Relaxed structures from a DFT study of Rh on Hf's site in HfZrO4 (Pc)

They can include metastable forms and reference structures, such as a clean host or a free molecule. Learned potentials proposed many of the starting structures, and made any amorphous part.

A periodic cell (Hf23O96RhZr24, charge -1), relaxed in DD-r2SCAN (20.5% exact exchange):
144
Lattice="-5.2573 -10.0683 5.0593 -5.2122 5.0342 -10.1186 5.2723 -5.0342 -10.1186" pbc="T T T"
Zr -0.094 -1.164 -17.69
O -1.345 -4.847 -16.449
O -1.352 0.188 -16.434
O -0.661 -2.178 -15.878
Hf -2.398 -6.197 -15.189
Hf 0.216 -3.87 -15.172
Hf -2.394 -1.173 -15.161
O -3.78 -5.225 -13.953
O -1.17 -4.853 -13.936
O -3.78 -0.169 -13.917
O -1.161 0.193 -13.917
O -4.516 -7.899 -13.353
O -1.885 -7.195 -13.388
O 0.727 -2.883 -13.358
O -4.504 -2.839 -13.413
O -1.895 -2.162 -13.354
Zr -2.738 -8.827 -12.581
Zr -5.367 -6.195 -12.633
Zr -0.157 -6.197 -12.618
Zr -2.754 -3.892 -12.607
Zr 2.501 -3.864 -12.642
Zr -0.134 -1.186 -12.646
Zr -2.734 1.183 -12.64
O -4.149 -5.053 -11.505
O -3.984 -10.229 -11.354
O -1.354 -9.887 -11.369
O 1.273 -5.233 -11.376
O -1.342 -4.813 -11.404
O 3.885 -4.844 -11.371
O -3.99 -0.177 -11.376
O -1.366 0.192 -11.371
O -3.265 -7.851 -10.777
O -5.932 -7.202 -10.814
O -0.653 -7.21 -10.781
O 1.935 -2.863 -10.825
O -3.308 -2.823 -10.818
O -5.932 -2.186 -10.843
O -0.673 -2.168 -10.809
O -3.3 2.186 -10.815
Hf -2.419 -11.236 -10.113
Hf 0.207 -8.915 -10.115
Hf -5.004 -8.85 -10.098
Hf 2.829 -6.207 -10.117
Hf -5.041 -3.879 -10.127
Hf 0.189 -3.883 -10.138
Hf -2.415 -1.172 -10.113
Hf -5.037 1.173 -10.116
Rh -2.207 -6.296 -9.869
O -3.765 -5.263 -8.917
O 1.446 -5.232 -8.859
O -6.417 -4.853 -8.855
O -1.171 -4.88 -8.853
O 4.067 -4.851 -8.856
O -3.804 -0.192 -8.855
O -6.418 0.179 -8.865
O -3.805 -10.278 -8.844
O -1.185 -9.88 -8.85
O -1.184 0.184 -8.846
O -1.908 -12.233 -8.302
O -4.545 -7.944 -8.255
O 0.709 -7.921 -8.303
O -7.149 -7.192 -8.3
O 3.342 -7.195 -8.306
O -4.525 -2.9 -8.29
O 0.687 -2.9 -8.3
O -7.146 -2.166 -8.313
O -1.914 -2.175 -8.301
O -4.532 2.163 -8.3
O -1.937 -7.201 -8.144
Zr -0.133 -11.254 -7.579
Zr -2.775 -8.935 -7.557
Zr 2.493 -8.892 -7.595
Zr -5.357 -6.215 -7.603
Zr -0.108 -6.227 -7.564
Zr -7.99 -3.857 -7.582
Zr -2.763 -3.895 -7.619
Zr 2.486 -3.863 -7.586
Zr -5.369 -1.191 -7.59
Zr -0.142 -1.195 -7.581
Zr -2.759 1.178 -7.581
O -4.008 -10.269 -6.303
O 1.247 -10.255 -6.335
O -1.379 -9.895 -6.306
O -9.237 -5.223 -6.305
O -3.995 -5.229 -6.331
O 1.244 -5.225 -6.309
O -6.614 -4.844 -6.315
O -1.37 -4.838 -6.319
O -4.007 -0.19 -6.315
O -1.399 0.183 -6.31
O -0.695 -12.252 -5.758
O 1.929 -7.882 -5.793
O -5.935 -7.208 -5.758
O -8.56 -2.851 -5.774
O -3.318 -2.865 -5.762
O 1.913 -2.853 -5.777
O -5.936 -2.183 -5.779
O -0.699 -2.175 -5.752
O -3.324 2.187 -5.767
O -3.316 -7.914 -5.721
O -0.688 -7.21 -5.747
Hf 0.202 -8.902 -5.054
Hf -2.426 -6.211 -5.064
Hf -5.051 -3.863 -5.054
Hf 0.185 -3.865 -5.057
Hf -2.443 -1.182 -5.054
Hf 0.202 -13.931 -5.04
Hf -2.438 -11.25 -5.045
Hf -5.063 -8.897 -5.049
Hf -7.67 -6.19 -5.044
O -3.825 -10.268 -3.789
O -1.199 -9.872 -3.794
O -9.048 -5.206 -3.775
O -3.813 -5.223 -3.809
O -6.428 -4.847 -3.793
O -1.193 -4.849 -3.8
O -3.821 -0.189 -3.797
O -1.198 0.185 -3.794
O -1.946 -12.236 -3.248
O -4.562 -7.915 -3.233
O -7.169 -7.196 -3.24
O -1.935 -7.187 -3.237
O -4.55 -2.873 -3.228
O 0.701 -2.863 -3.247
O -1.923 -2.159 -3.237
Zr -2.783 -8.889 -2.524
Zr -5.395 -6.209 -2.529
Zr -0.142 -6.218 -2.531
Zr -2.775 -3.855 -2.529
Zr -0.147 -1.174 -2.521
O -4.011 -5.229 -1.266
O -1.394 -4.84 -1.259
O -4.052 -10.255 -1.249
O -1.476 -9.894 -1.245
O -3.348 -7.886 -0.702
O -5.963 -7.215 -0.704
O -3.326 -2.868 -0.696
O -0.708 -2.178 -0.708
Hf -2.467 -11.243 0.007
Hf -5.08 -8.898 0.003
Hf -2.442 -6.207 -0.01
O -3.833 -10.251 1.269
O -3.83 -5.231 1.251
O -4.561 -7.911 1.819

A periodic cell (Hf23O96RhZr24, charge +1, net moment 2 μB), relaxed in r2SCAN:
144
Lattice="-5.2808 -10.1022 5.078 -5.2348 5.0511 -10.1561 5.2962 -5.0511 -10.1561" pbc="T T T"
Zr -0.087 -1.176 -17.739
O -1.345 -4.859 -16.477
O -1.369 0.182 -16.469
O -0.658 -2.171 -15.923
Hf -2.403 -6.224 -15.232
Hf 0.223 -3.875 -15.226
Hf -2.423 -1.193 -15.212
O -3.792 -5.244 -14.007
O -3.796 -0.169 -13.962
O -1.169 0.189 -13.959
O -1.159 -4.848 -13.936
O -4.523 -2.845 -13.483
O -4.502 -7.934 -13.386
O -1.883 -7.217 -13.405
O 0.739 -2.893 -13.411
O -1.91 -2.167 -13.408
Zr -2.716 -8.933 -12.763
Zr -5.392 -6.217 -12.699
Zr -0.118 -6.223 -12.696
Zr -2.8 -3.887 -12.66
Zr 2.521 -3.872 -12.69
Zr -0.134 -1.213 -12.69
Zr -2.761 1.183 -12.677
O -4.199 -5.05 -11.562
O -3.988 -10.125 -11.396
O -1.371 -9.838 -11.399
O 1.239 -5.224 -11.411
O -1.471 -4.964 -11.375
O 3.886 -4.862 -11.397
O -4.02 -0.18 -11.409
O -1.375 0.176 -11.408
O -5.918 -7.244 -10.861
O 1.949 -2.861 -10.859
O -3.336 -2.824 -10.87
O -5.969 -2.202 -10.9
O -0.699 -2.23 -10.887
O -3.323 2.188 -10.859
O -3.222 -7.621 -10.748
O -0.62 -7.189 -10.744
Hf -2.421 -11.256 -10.15
Hf -5.078 -3.88 -10.175
Hf -2.435 -1.175 -10.155
Hf 0.244 -8.98 -10.132
Hf -5.12 -8.922 -10.096
Hf 2.851 -6.235 -10.144
Hf 0.229 -3.866 -10.149
Hf -5.07 1.173 -10.149
Rh -2.183 -6.31 -9.969
O -3.716 -5.284 -9.011
O -3.823 -10.305 -8.884
O -1.186 -9.905 -8.875
O 1.481 -5.249 -8.875
O -6.415 -4.887 -8.887
O -1.14 -4.942 -8.902
O 4.111 -4.868 -8.869
O -3.813 -0.202 -8.881
O -6.438 0.173 -8.883
O -1.184 0.185 -8.88
O -1.905 -2.2 -8.357
O -1.92 -12.268 -8.347
O -4.548 -7.967 -8.312
O 0.731 -7.958 -8.327
O -7.172 -7.236 -8.342
O 3.372 -7.221 -8.332
O -4.542 -2.929 -8.32
O 0.7 -2.908 -8.338
O -7.168 -2.18 -8.347
O -4.554 2.172 -8.335
O -1.933 -7.211 -8.237
Zr -0.131 -11.298 -7.606
Zr -2.788 -8.974 -7.577
Zr 2.522 -8.932 -7.617
Zr -5.383 -6.252 -7.629
Zr -0.06 -6.262 -7.563
Zr -8.019 -3.87 -7.607
Zr -2.759 -3.895 -7.646
Zr 2.516 -3.872 -7.606
Zr -5.381 -1.203 -7.609
Zr -0.137 -1.183 -7.606
Zr -2.772 1.189 -7.616
O 1.261 -10.301 -6.356
O -4.01 -5.248 -6.379
O -1.37 -4.859 -6.351
O -4.026 -10.307 -6.329
O -1.387 -9.931 -6.326
O -9.287 -5.239 -6.329
O 1.251 -5.237 -6.314
O -6.641 -4.869 -6.339
O -4.02 -0.175 -6.329
O -1.406 0.202 -6.328
O -0.694 -12.297 -5.777
O -3.338 -7.929 -5.77
O 1.93 -7.905 -5.823
O -0.706 -7.257 -5.798
O -5.967 -7.247 -5.796
O -8.584 -2.87 -5.766
O -3.332 -2.868 -5.799
O 1.932 -2.853 -5.801
O -5.957 -2.19 -5.786
O -0.705 -2.182 -5.784
O -3.358 2.247 -5.812
Hf 0.195 -13.98 -5.064
Hf -2.441 -11.281 -5.06
Hf -5.085 -8.936 -5.073
Hf 0.203 -8.945 -5.084
Hf -7.703 -6.235 -5.092
Hf -2.436 -6.23 -5.091
Hf -5.061 -3.879 -5.098
Hf 0.187 -3.864 -5.074
Hf -2.445 -1.179 -5.079
O -3.835 -10.299 -3.804
O -1.199 -9.899 -3.811
O -9.082 -5.255 -3.807
O -3.835 -5.238 -3.838
O -6.468 -4.852 -3.817
O -1.198 -4.86 -3.821
O -3.83 -0.193 -3.808
O -1.197 0.192 -3.803
O -1.945 -12.28 -3.267
O -4.583 -7.933 -3.259
O -7.198 -7.207 -3.26
O -1.945 -7.209 -3.267
O -4.579 -2.885 -3.252
O 0.702 -2.867 -3.265
O -1.938 -2.166 -3.259
Zr -2.79 -8.915 -2.533
Zr -5.409 -6.238 -2.547
Zr -0.147 -6.232 -2.549
Zr -2.781 -3.87 -2.547
Zr -0.151 -1.178 -2.531
O -4.027 -5.25 -1.273
O -1.41 -4.854 -1.257
O -4.079 -10.282 -1.248
O -1.495 -9.94 -1.248
O -3.37 -7.904 -0.709
O -5.988 -7.208 -0.707
O -3.367 -2.855 -0.713
O -0.721 -2.195 -0.714
Hf -2.479 -11.276 0.011
Hf -5.101 -8.916 0.004
Hf -2.445 -6.237 -0.012
O -3.834 -10.28 1.271
O -3.841 -5.251 1.252
O -4.578 -7.938 1.832

A periodic cell (Hf23O96RhZr24, net moment 1 μB), relaxed in r2SCAN:
144
Lattice="-5.2808 -10.1022 5.078 -5.2348 5.0511 -10.1561 5.2962 -5.0511 -10.1561" pbc="T T T"
Zr -0.086 -1.168 -17.748
O -1.352 -4.858 -16.484
O -1.362 0.189 -16.483
O -0.662 -2.181 -15.931
Hf -2.408 -6.221 -15.239
Hf 0.219 -3.88 -15.224
Hf -2.407 -1.178 -15.219
O -3.793 -5.24 -14.001
O -3.791 -0.171 -13.965
O -1.155 0.201 -13.969
O -1.164 -4.849 -13.94
O -4.527 -2.853 -13.467
O -4.523 -7.929 -13.392
O -1.892 -7.219 -13.441
O 0.735 -2.888 -13.413
O -1.909 -2.164 -13.409
Zr -2.722 -8.885 -12.67
Zr -5.39 -6.218 -12.69
Zr -0.14 -6.238 -12.678
Zr -2.785 -3.891 -12.66
Zr 2.513 -3.876 -12.688
Zr -0.133 -1.194 -12.7
Zr -2.75 1.187 -12.685
O -4.164 -5.084 -11.534
O -3.999 -10.207 -11.389
O -1.367 -9.917 -11.405
O 1.242 -5.233 -11.411
O -1.44 -4.937 -11.375
O 3.887 -4.864 -11.403
O -4.014 -0.177 -11.411
O -1.374 0.182 -11.41
O -5.955 -7.233 -10.86
O 1.942 -2.866 -10.858
O -3.335 -2.829 -10.867
O -5.964 -2.196 -10.889
O -0.697 -2.218 -10.883
O -3.319 2.195 -10.858
O -3.257 -7.794 -10.806
O -0.671 -7.255 -10.836
Hf -5.073 -3.887 -10.17
Hf 0.206 -3.879 -10.156
Hf -2.431 -1.176 -10.156
Hf -5.062 1.177 -10.151
Hf -2.426 -11.276 -10.148
Hf 0.216 -8.959 -10.146
Hf -5.052 -8.879 -10.126
Hf 2.844 -6.233 -10.149
Rh -2.236 -6.3 -9.979
O -3.763 -5.28 -8.972
O -3.812 -10.305 -8.876
O -1.181 -9.916 -8.878
O 1.467 -5.248 -8.882
O -6.434 -4.871 -8.886
O -1.172 -4.913 -8.892
O 4.101 -4.867 -8.879
O -3.813 -0.198 -8.884
O -6.44 0.18 -8.887
O -1.182 0.183 -8.883
O -1.918 -12.275 -8.335
O -4.55 -7.96 -8.3
O 0.721 -7.945 -8.34
O -7.179 -7.223 -8.338
O -1.921 -7.227 -8.29
O 3.362 -7.218 -8.336
O -4.548 -2.917 -8.324
O 0.689 -2.912 -8.337
O -7.177 -2.174 -8.345
O -1.916 -2.19 -8.35
O -4.552 2.174 -8.335
Zr -0.13 -11.297 -7.606
Zr -2.783 -8.967 -7.59
Zr 2.511 -8.922 -7.62
Zr -5.388 -6.241 -7.629
Zr -0.083 -6.245 -7.586
Zr -8.025 -3.869 -7.609
Zr -2.771 -3.897 -7.646
Zr 2.51 -3.872 -7.609
Zr -5.389 -1.197 -7.613
Zr -0.14 -1.19 -7.609
Zr -2.771 1.183 -7.614
O 1.249 -10.289 -6.352
O -4.017 -5.245 -6.363
O -4.027 -10.302 -6.329
O -1.391 -9.929 -6.328
O -9.288 -5.237 -6.321
O 1.247 -5.238 -6.323
O -6.649 -4.863 -6.333
O -1.378 -4.86 -6.347
O -4.027 -0.185 -6.331
O -1.408 0.186 -6.331
O -0.698 -12.297 -5.775
O -3.334 -7.925 -5.773
O 1.929 -7.899 -5.815
O -0.71 -7.255 -5.809
O -5.967 -7.241 -5.787
O -8.598 -2.855 -5.788
O -3.335 -2.869 -5.79
O 1.922 -2.855 -5.799
O -5.962 -2.191 -5.794
O -0.707 -2.187 -5.781
O -3.35 2.214 -5.799
Hf 0.201 -13.977 -5.056
Hf -2.445 -11.285 -5.066
Hf -5.083 -8.928 -5.074
Hf 0.2 -8.936 -5.082
Hf -7.706 -6.22 -5.07
Hf -2.438 -6.228 -5.087
Hf -5.071 -3.878 -5.085
Hf 0.187 -3.87 -5.075
Hf -2.452 -1.183 -5.076
O -3.835 -10.302 -3.805
O -1.198 -9.903 -3.81
O -9.076 -5.23 -3.787
O -3.828 -5.242 -3.829
O -6.457 -4.855 -3.804
O -1.194 -4.864 -3.817
O -3.832 -0.193 -3.808
O -1.198 0.188 -3.805
O -1.953 -12.276 -3.263
O -4.578 -7.939 -3.259
O -7.198 -7.219 -3.259
O -1.939 -7.214 -3.267
O -4.575 -2.887 -3.252
O 0.7 -2.872 -3.262
O -1.936 -2.168 -3.255
Zr -2.791 -8.917 -2.537
Zr -5.415 -6.236 -2.54
Zr -0.144 -6.234 -2.541
Zr -2.784 -3.87 -2.542
Zr -0.15 -1.178 -2.53
O -4.071 -10.288 -1.251
O -4.032 -5.247 -1.267
O -1.408 -4.856 -1.258
O -1.48 -9.926 -1.248
O -3.366 -7.906 -0.709
O -5.99 -7.242 -0.707
O -3.36 -2.859 -0.711
O -0.72 -2.193 -0.711
Hf -2.478 -11.277 0.006
Hf -5.1 -8.927 0.003
Hf -2.452 -6.231 -0.009
O -3.841 -10.287 1.276
O -3.841 -5.248 1.258
O -4.581 -7.939 1.824

A periodic cell (Hf23O96RhZr24, charge -1), relaxed in r2SCAN:
144
Lattice="-5.2808 -10.1022 5.078 -5.2348 5.0511 -10.1561 5.2962 -5.0511 -10.1561" pbc="T T T"
Zr -0.092 -1.167 -17.758
O -1.353 -4.861 -16.505
O -1.36 0.188 -16.492
O -0.663 -2.187 -15.934
Hf -2.407 -6.218 -15.248
Hf 0.218 -3.882 -15.23
Hf -2.403 -1.177 -15.221
O -3.791 -5.245 -14.004
O -1.169 -4.863 -13.983
O -3.791 -0.171 -13.97
O -1.161 0.197 -13.97
O -4.526 -2.85 -13.464
O -4.539 -7.928 -13.405
O -1.895 -7.216 -13.442
O 0.727 -2.895 -13.408
O -1.908 -2.168 -13.405
Zr -5.39 -6.217 -12.682
Zr -0.154 -6.221 -12.671
Zr -2.766 -3.906 -12.654
Zr 2.514 -3.877 -12.692
Zr -0.134 -1.19 -12.698
Zr -2.744 1.187 -12.69
Zr -2.747 -8.855 -12.63
O -4.178 -5.065 -11.547
O -4.004 -10.262 -11.393
O -1.36 -9.923 -11.409
O 1.273 -5.249 -11.418
O 3.898 -4.861 -11.41
O -1.365 -4.848 -11.432
O -4.01 -0.178 -11.415
O -1.375 0.191 -11.41
O -5.957 -7.229 -10.852
O 1.944 -2.869 -10.863
O -3.324 -2.829 -10.856
O -5.959 -2.195 -10.883
O -0.68 -2.185 -10.853
O -3.314 2.196 -10.853
O -3.274 -7.876 -10.818
O -0.642 -7.242 -10.829
Hf -2.428 -11.274 -10.153
Hf 0.212 -8.95 -10.155
Hf 2.843 -6.23 -10.158
Hf -5.065 -3.889 -10.166
Hf 0.194 -3.895 -10.178
Hf -2.425 -1.177 -10.153
Hf -5.058 1.177 -10.156
Hf -5.022 -8.878 -10.139
Rh -2.194 -6.311 -9.904
O -3.774 -5.275 -8.953
O -3.818 -10.316 -8.877
O -1.187 -9.909 -8.881
O 1.458 -5.253 -8.894
O -6.438 -4.868 -8.887
O -1.167 -4.881 -8.878
O 4.091 -4.865 -8.889
O -3.816 -0.195 -8.888
O -6.442 0.182 -8.897
O -1.184 0.187 -8.879
O -1.92 -12.271 -8.334
O -4.566 -7.971 -8.291
O 0.708 -7.951 -8.337
O -7.184 -7.215 -8.331
O 3.354 -7.217 -8.338
O -4.549 -2.911 -8.319
O 0.687 -2.912 -8.335
O -7.18 -2.171 -8.346
O -1.926 -2.178 -8.332
O -4.556 2.169 -8.331
O -1.956 -7.218 -8.149
Zr -0.133 -11.292 -7.609
Zr -2.787 -8.968 -7.586
Zr 2.505 -8.921 -7.626
Zr -0.108 -6.25 -7.595
Zr -5.378 -6.236 -7.634
Zr -8.024 -3.87 -7.612
Zr -2.774 -3.905 -7.648
Zr 2.498 -3.878 -7.618
Zr -5.392 -1.194 -7.62
Zr -0.141 -1.199 -7.612
Zr -2.77 1.181 -7.612
O 1.25 -10.29 -6.355
O -4.016 -5.247 -6.352
O -4.03 -10.305 -6.322
O -1.388 -9.927 -6.324
O -9.281 -5.241 -6.325
O 1.246 -5.243 -6.33
O -6.646 -4.86 -6.336
O -1.379 -4.852 -6.336
O -4.028 -0.19 -6.335
O -1.409 0.185 -6.33
O -0.699 -12.296 -5.777
O 1.937 -7.906 -5.814
O -5.962 -7.235 -5.779
O -0.69 -7.236 -5.763
O -8.598 -2.857 -5.794
O -3.334 -2.871 -5.78
O 1.921 -2.86 -5.799
O -5.962 -2.193 -5.798
O -0.703 -2.185 -5.772
O -3.34 2.198 -5.787
O -3.332 -7.939 -5.736
Hf 0.204 -13.978 -5.061
Hf -2.447 -11.288 -5.065
Hf -5.085 -8.927 -5.07
Hf 0.205 -8.932 -5.074
Hf -7.703 -6.211 -5.065
Hf -2.435 -6.233 -5.086
Hf -5.073 -3.877 -5.076
Hf 0.186 -3.878 -5.079
Hf -2.452 -1.185 -5.076
O -3.837 -10.306 -3.802
O -1.199 -9.903 -3.806
O -9.083 -5.226 -3.788
O -3.826 -5.244 -3.825
O -6.451 -4.862 -3.808
O -1.194 -4.862 -3.813
O -3.832 -0.192 -3.812
O -1.198 0.189 -3.808
O -1.959 -12.277 -3.261
O -7.204 -7.219 -3.254
O 0.7 -2.875 -3.26
O -4.587 -7.945 -3.244
O -1.947 -7.209 -3.249
O -4.574 -2.886 -3.241
O -1.935 -2.164 -3.249
Zr -2.794 -8.919 -2.536
Zr -5.418 -6.23 -2.542
Zr -0.141 -6.238 -2.544
Zr -2.785 -3.87 -2.542
Zr -0.146 -1.178 -2.533
O -4.029 -5.249 -1.269
O -1.403 -4.855 -1.26
O -4.075 -10.29 -1.25
O -1.49 -9.927 -1.245
O -3.363 -7.91 -0.701
O -5.99 -7.243 -0.704
O -3.339 -2.876 -0.699
O -0.711 -2.188 -0.709
Hf -2.479 -11.282 0.005
Hf -5.101 -8.927 0.001
Hf -2.451 -6.228 -0.013
O -3.844 -10.287 1.275
O -3.843 -5.252 1.256
O -4.585 -7.94 1.826
